Relaxed structures: Pm-3m RuAl(110) on Pm-3m SrTiO3(100)

6 cells of RuAl(110) on 5 of SrTiO3(100), with [001] along [012]; the film is strained by +3.6% and −2.4% in the plane and +0.2% along its normal. The learned potential PET-MAD placed the film on the substrate, for up to three pairs of terminations. DFT then relaxed up to 6 Å on each side of the interface, with the rest of the substrate held and the rest of the film rigid, and the same atoms of each slab alone.

The interface (36 Al, 75 O, 36 Ru, 25 Sr and 25 Ti atoms), relaxed in r2SCAN+rVV10:
197
Lattice="3.902 7.804 0 -7.804 3.902 0 0 0 44.8" pbc="T T F"
O -1.954 1.948 7.299
O -5.856 5.85 7.299
O -1.954 5.85 7.299
O 1.948 5.85 7.299
O -1.954 9.752 7.299
Sr -7.8 3.904 7.508
Sr -3.898 3.904 7.508
Sr 0.004 3.904 7.508
Sr -3.898 7.806 7.508
Sr 0.004 7.806 7.508
O -0.001 1.949 9.245
Ti -1.95 1.952 9.2
O -5.854 3.9 9.244
O -1.952 3.9 9.244
O 1.95 3.9 9.244
Ti -5.852 5.854 9.2
O -3.903 5.851 9.245
Ti -1.95 5.854 9.2
O -0.001 5.851 9.245
Ti 1.952 5.854 9.2
O -1.952 7.802 9.244
O 1.95 7.802 9.244
O -3.903 9.753 9.245
Ti -1.95 9.756 9.2
O -0.001 9.753 9.245
O -1.952 1.949 11.211
O -5.854 5.851 11.211
O -1.952 5.851 11.211
O 1.95 5.851 11.211
O -1.952 9.753 11.211
Sr -7.802 3.903 11.253
Sr -3.9 3.903 11.253
Sr 0.002 3.903 11.253
Sr -3.9 7.805 11.253
Sr 0.002 7.805 11.253
O -3.902 1.951 13.146
Ti -1.951 1.951 13.146
O 0 1.951 13.146
O -5.853 3.902 13.146
O -1.951 3.902 13.146
O 1.951 3.902 13.146
Ti -5.853 5.853 13.146
O -3.902 5.853 13.146
Ti -1.951 5.853 13.146
O 0 5.853 13.146
Ti 1.951 5.853 13.146
O -1.951 7.804 13.146
O 1.951 7.804 13.146
O -3.902 9.755 13.146
Ti -1.951 9.755 13.146
Sr 0 0 15.097
O -1.951 1.951 15.097
Sr -3.902 3.902 15.097
Sr 0 3.902 15.097
O -5.853 5.853 15.097
O -1.951 5.853 15.097
O 1.951 5.853 15.097
Sr -3.902 7.804 15.097
Sr 0 7.804 15.097
O -1.951 9.755 15.097
O -3.902 1.951 17.048
Ti -1.951 1.951 17.048
O 0 1.951 17.048
O -5.853 3.902 17.048
O -1.951 3.902 17.048
O 1.951 3.902 17.048
Ti -5.853 5.853 17.048
O -3.902 5.853 17.048
Ti -1.951 5.853 17.048
O 0 5.853 17.048
Ti 1.951 5.853 17.048
O -1.951 7.804 17.048
O 1.951 7.804 17.048
O -3.902 9.755 17.048
Ti -1.951 9.755 17.048
Sr 0 0 18.999
O -1.951 1.951 18.999
Sr -3.902 3.902 18.999
Sr 0 3.902 18.999
O -5.853 5.853 18.999
O -1.951 5.853 18.999
O 1.951 5.853 18.999
Sr -3.902 7.804 18.999
Sr 0 7.804 18.999
O -1.951 9.755 18.999
Ti -1.968 1.954 20.91
O -5.862 3.903 20.942
Ti -5.856 5.853 20.948
Ti -1.939 5.85 20.91
O -0.016 5.867 20.862
O -5.839 7.804 20.942
O 0.02 9.741 20.862
O -0.004 1.965 20.97
O -1.949 3.902 20.955
O -3.895 5.839 20.97
Ti 1.928 5.844 20.969
O -1.969 7.803 20.963
O 1.973 7.806 20.964
Ti -1.934 9.763 20.969
O -3.9 9.755 21.075
Sr 0 7.804 22.836
Sr 0.007 0.024 22.853
O -2.031 1.964 22.908
Sr -3.884 3.946 22.917
Sr -0.017 3.86 22.919
O -1.868 5.843 22.908
O 1.68 5.828 22.892
O -5.851 5.853 22.903
Sr -3.912 7.78 22.853
O -1.675 9.78 22.892
O -3.9 9.755 24.42
O -0.016 1.795 24.791
Ti -1.925 1.877 24.795
O -5.664 3.911 24.837
O 1.768 3.893 24.835
Ti 2.032 5.816 24.842
Ti -1.972 5.927 24.796
O -3.882 6.011 24.791
O 1.78 7.733 24.813
O -1.772 7.879 24.817
Ti -2.034 9.793 24.838
O -1.946 3.904 24.934
Ti -5.851 5.853 24.867
O -3.755 2.053 25.386
O -0.137 5.758 25.378
Ru -0.432 1.677 26.9
Ru -4.726 3.486 26.87
Al -1.945 3.904 26.874
Ru 0.837 4.322 26.871
Ru -3.461 6.133 26.899
Ru 2.091 7.063 26.976
Ru -2.078 8.548 26.975
Al -0.472 6.503 27.076
Al 0.489 9.11 27.081
Al -4.549 8.51 27.259
Al -3.241 11.007 27.261
Al -5.848 5.856 27.462
Ru -2.615 2.624 29.004
Ru -1.275 5.188 29.002
Al -0.004 2.969 29.095
Al -3.887 4.842 29.095
Al 1.316 5.572 29.093
Ru 0.005 7.807 29.135
Al -1.304 10.042 29.093
Al -2.612 7.419 29.176
Al 2.622 8.195 29.176
Ru -3.896 9.758 29.247
Ru -6.501 4.516 29.281
Ru -5.194 7.196 29.28
Ru -4.528 3.57 31.234
Al -1.944 3.905 31.181
Ru 0.638 4.24 31.234
Al -0.659 6.487 31.209
Al 0.671 9.127 31.209
Ru -0.654 1.658 31.252
Al -5.847 5.856 31.311
Ru -3.235 6.152 31.252
Ru 1.935 6.837 31.252
Al -4.534 8.468 31.325
Ru -1.923 8.777 31.252
Al -3.258 11.048 31.325
Ru -2.595 2.605 33.366
Al 0.005 2.93 33.351
Ru -6.497 4.556 33.366
Al -3.897 4.881 33.351
Ru -1.294 5.206 33.366
Al 1.306 5.531 33.351
Ru -5.197 7.157 33.366
Al -2.596 7.482 33.351
Ru 0.006 7.807 33.366
Al 2.607 8.132 33.351
Ru -3.896 9.758 33.366
Al -1.295 10.083 33.351
Ru -0.644 1.629 35.439
Ru -4.545 3.58 35.439
Ru 0.657 4.231 35.439
Ru -3.245 6.182 35.439
Ru 1.958 6.832 35.439
Ru -1.944 8.783 35.439
Al -1.945 3.905 35.463
Al -5.847 5.856 35.463
Al -0.644 6.507 35.463
Al -4.546 8.458 35.463
Al 0.656 9.108 35.463
Al -3.246 11.059 35.463
Ru -2.592 2.606 37.531
Al 0.007 2.932 37.528
Ru -6.494 4.557 37.531
Al -3.895 4.883 37.528
Ru -1.292 5.207 37.531
Al 1.308 5.533 37.528
Ru -5.194 7.158 37.531
Al -2.594 7.484 37.528
Ru 0.009 7.808 37.531
Al 2.609 8.134 37.528
Ru -3.893 9.759 37.531
Al -1.293 10.085 37.528

The strained slab of Pm-3m RuAl(110) alone (36 Al and 36 Ru atoms), relaxed in r2SCAN+rVV10:
72
Lattice="3.902 7.804 0 -7.804 3.902 0 0 0 24" pbc="T T F"
Al -1.943 3.904 6.736
Al -5.845 5.855 6.736
Al -0.642 6.505 6.736
Al -4.544 8.456 6.736
Al 0.659 9.107 6.736
Al -3.243 11.058 6.736
Ru -0.642 1.628 6.78
Ru -4.544 3.579 6.78
Ru 0.659 4.229 6.78
Ru -3.243 6.18 6.78
Ru 1.959 6.83 6.78
Ru -1.943 8.781 6.78
Ru -2.593 2.603 8.842
Ru -6.495 4.554 8.842
Ru -1.293 5.205 8.842
Ru -5.195 7.155 8.842
Ru 0.008 7.806 8.842
Ru -3.894 9.757 8.842
Al 0.008 2.928 8.863
Al -3.894 4.879 8.863
Al 1.309 5.53 8.863
Al -2.593 7.481 8.863
Al 2.609 8.131 8.863
Al -1.293 10.082 8.863
Ru -0.643 1.628 10.95
Ru -4.545 3.579 10.95
Al -1.943 3.904 10.938
Ru 0.658 4.229 10.95
Al -5.845 5.855 10.938
Ru -3.244 6.18 10.95
Al -0.643 6.505 10.938
Ru 1.959 6.83 10.95
Al -4.545 8.456 10.938
Ru -1.943 8.781 10.95
Al 0.658 9.107 10.938
Al -3.244 11.058 10.938
Al 0.007 2.929 13.042
Al -3.895 4.88 13.042
Al 1.308 5.53 13.042
Al -2.594 7.481 13.042
Al 2.608 8.131 13.042
Al -1.294 10.082 13.042
Ru -2.593 2.603 13.057
Ru -6.495 4.554 13.057
Ru -1.293 5.205 13.057
Ru -5.195 7.156 13.057
Ru 0.008 7.806 13.057
Ru -3.894 9.757 13.057
Ru -0.642 1.628 15.13
Ru -4.544 3.579 15.13
Ru 0.659 4.229 15.13
Ru -3.243 6.18 15.13
Ru 1.96 6.831 15.13
Ru -1.942 8.782 15.13
Al -1.943 3.904 15.154
Al -5.845 5.855 15.154
Al -0.642 6.505 15.154
Al -4.544 8.456 15.154
Al 0.658 9.107 15.154
Al -3.244 11.058 15.154
Ru -2.59 2.604 17.222
Al 0.009 2.93 17.219
Ru -6.492 4.555 17.222
Al -3.893 4.881 17.219
Ru -1.29 5.206 17.222
Al 1.31 5.532 17.219
Ru -5.192 7.157 17.222
Al -2.592 7.483 17.219
Ru 0.011 7.807 17.222
Al 2.611 8.133 17.219
Ru -3.891 9.758 17.222
Al -1.291 10.084 17.219

The interface (36 Al, 75 O, 36 Ru, 25 Sr and 25 Ti atoms), relaxed in r2SCAN+rVV10:
197
Lattice="3.902 7.804 0 -7.804 3.902 0 0 0 44.8" pbc="T T F"
O -5.815 3.936 7.145
O -1.913 3.936 7.145
O -5.815 7.838 7.145
O -1.913 7.838 7.145
O 1.989 7.838 7.145
Ti -2.012 1.905 7.239
O -3.856 1.979 7.152
O 0.046 1.979 7.152
Ti -5.914 5.807 7.239
Ti -2.012 5.807 7.239
Ti 1.89 5.807 7.239
O -3.856 5.881 7.152
O 0.046 5.881 7.152
Ti -2.012 9.709 7.239
O -3.856 9.783 7.152
Sr -3.937 3.886 8.979
Sr -0.035 3.886 8.979
Sr -3.937 7.788 8.979
Sr -0.035 7.788 8.979
Sr 3.867 7.788 8.979
O -1.932 1.957 9.08
O -5.834 5.859 9.08
O -1.932 5.859 9.08
O 1.97 5.859 9.08
O -1.932 9.761 9.08
Ti -1.994 1.948 11.047
O -3.88 1.952 11.03
O 0.022 1.952 11.03
O -5.825 3.902 11.031
O -1.923 3.902 11.031
Ti -5.896 5.85 11.047
Ti -1.994 5.85 11.047
Ti 1.908 5.85 11.047
O -3.88 5.854 11.03
O 0.022 5.854 11.03
O -5.825 7.804 11.031
O -1.923 7.804 11.031
O 1.979 7.804 11.031
O -3.88 9.755 11.03
Ti -1.994 9.752 11.047
Sr 0 0 12.969
O -1.951 1.951 12.969
Sr -3.902 3.902 12.969
Sr 0 3.902 12.969
O -5.853 5.853 12.969
O -1.951 5.853 12.969
O 1.951 5.853 12.969
Sr -3.902 7.804 12.969
Sr 0 7.804 12.969
O -1.951 9.755 12.969
O -3.902 1.951 14.92
Ti -1.951 1.951 14.92
O 0 1.951 14.92
O -5.853 3.902 14.92
O -1.951 3.902 14.92
O 1.951 3.902 14.92
Ti -5.853 5.853 14.92
O -3.902 5.853 14.92
Ti -1.951 5.853 14.92
O 0 5.853 14.92
Ti 1.951 5.853 14.92
O -1.951 7.804 14.92
O 1.951 7.804 14.92
O -3.902 9.755 14.92
Ti -1.951 9.755 14.92
Sr 0 0 16.871
O -1.951 1.951 16.871
Sr -3.902 3.902 16.871
Sr 0 3.902 16.871
O -5.853 5.853 16.871
O -1.951 5.853 16.871
O 1.951 5.853 16.871
Sr -3.902 7.804 16.871
Sr 0 7.804 16.871
O -1.951 9.755 16.871
O -3.902 1.951 18.822
Ti -1.951 1.951 18.822
O 0 1.951 18.822
O -5.853 3.902 18.822
O -1.951 3.902 18.822
O 1.951 3.902 18.822
Ti -5.853 5.853 18.822
O -3.902 5.853 18.822
Ti -1.951 5.853 18.822
O 0 5.853 18.822
Ti 1.951 5.853 18.822
O -1.951 7.804 18.822
O 1.951 7.804 18.822
O -3.902 9.755 18.822
Ti -1.951 9.755 18.822
Sr 0 0 20.729
Sr -3.904 3.928 20.736
Sr 0.013 3.914 20.724
O -1.969 5.851 20.735
O 1.961 5.897 20.735
Sr -3.926 7.788 20.727
Sr 0 7.783 20.729
O -2.008 1.932 20.795
O -5.853 5.792 20.76
O -1.887 9.801 20.802
O -0.012 1.934 22.634
O 1.945 3.899 22.599
O 0.006 5.87 22.646
O -3.887 9.771 22.636
Ti -1.936 1.95 22.726
O -1.954 3.894 22.681
O -3.924 5.837 22.702
Ti -1.959 5.859 22.733
Ti 1.953 5.863 22.743
O -1.953 7.819 22.654
Ti -1.968 9.749 22.73
O -5.842 3.883 22.842
Ti -5.881 5.845 22.772
O 1.935 7.826 22.77
O -3.898 1.956 22.89
Sr 0.04 3.969 24.386
Sr -3.973 7.773 24.393
Sr -3.811 3.93 24.5
Sr -0.081 7.775 24.487
Sr -3.921 11.658 24.52
O 2.019 5.766 24.603
O -1.936 5.879 24.587
O -5.981 5.99 24.683
O -1.718 2.051 24.794
O -2.152 9.589 24.819
Al -1.43 2.17 26.653
Al -2.391 9.431 26.702
Ru -6.386 6.16 26.936
Ru -4.979 9.047 27.182
Ru -1.21 6.85 27.319
Al -4.968 4.066 27.432
Ru -2.364 4.545 27.363
Al 0.316 4.627 27.416
Al -3.888 6.757 27.402
Al 1.413 7.314 27.373
Ru 0.086 9.575 27.379
Ru -7.687 3.951 27.469
Ru -0.519 3.35 29.334
Al -5.703 7.646 29.289
Ru -3.081 8.034 29.333
Ru 2.159 8.657 29.32
Ru -1.833 10.535 29.343
Al -3.108 3.108 29.399
Ru -4.391 5.392 29.428
Ru 0.802 6.013 29.419
Al -0.484 8.261 29.41
Al -4.426 10.22 29.407
Al -6.92 5.081 29.472
Al -1.786 5.708 29.485
Al -1.152 2.12 31.482
Al -5.068 4.056 31.472
Ru -2.463 4.395 31.5
Al 0.123 4.698 31.462
Ru -6.334 6.379 31.48
Al -3.725 6.712 31.47
Ru -1.14 7.01 31.51
Al 1.464 7.351 31.466
Ru -5.073 8.943 31.471
Al -2.462 9.277 31.482
Ru 0.145 9.604 31.483
Ru -3.756 11.552 31.494
Al -3.107 3.105 33.577
Ru -0.505 3.43 33.592
Al -7.009 5.056 33.577
Ru -4.407 5.381 33.592
Al -1.806 5.706 33.577
Ru 0.796 6.031 33.592
Al -5.708 7.657 33.577
Ru -3.106 7.982 33.592
Al -0.505 8.307 33.577
Ru 2.097 8.632 33.592
Al -4.407 10.258 33.577
Ru -1.805 10.583 33.592
Al -1.155 2.129 35.689
Al -5.057 4.08 35.689
Ru -2.455 4.405 35.665
Al 0.146 4.73 35.689
Ru -6.357 6.356 35.665
Al -3.756 6.681 35.689
Ru -1.154 7.007 35.665
Al 1.446 7.332 35.689
Ru -5.056 8.958 35.665
Al -2.456 9.283 35.689
Ru 0.146 9.608 35.665
Ru -3.756 11.559 35.665
Al -3.105 3.106 37.754
Ru -0.502 3.431 37.757
Al -7.007 5.058 37.754
Ru -4.404 5.382 37.757
Al -1.804 5.708 37.754
Ru 0.799 6.032 37.757
Al -5.706 7.659 37.754
Ru -3.103 7.983 37.757
Al -0.503 8.309 37.754
Ru 2.1 8.633 37.757
Al -4.405 10.26 37.754
Ru -1.802 10.584 37.757
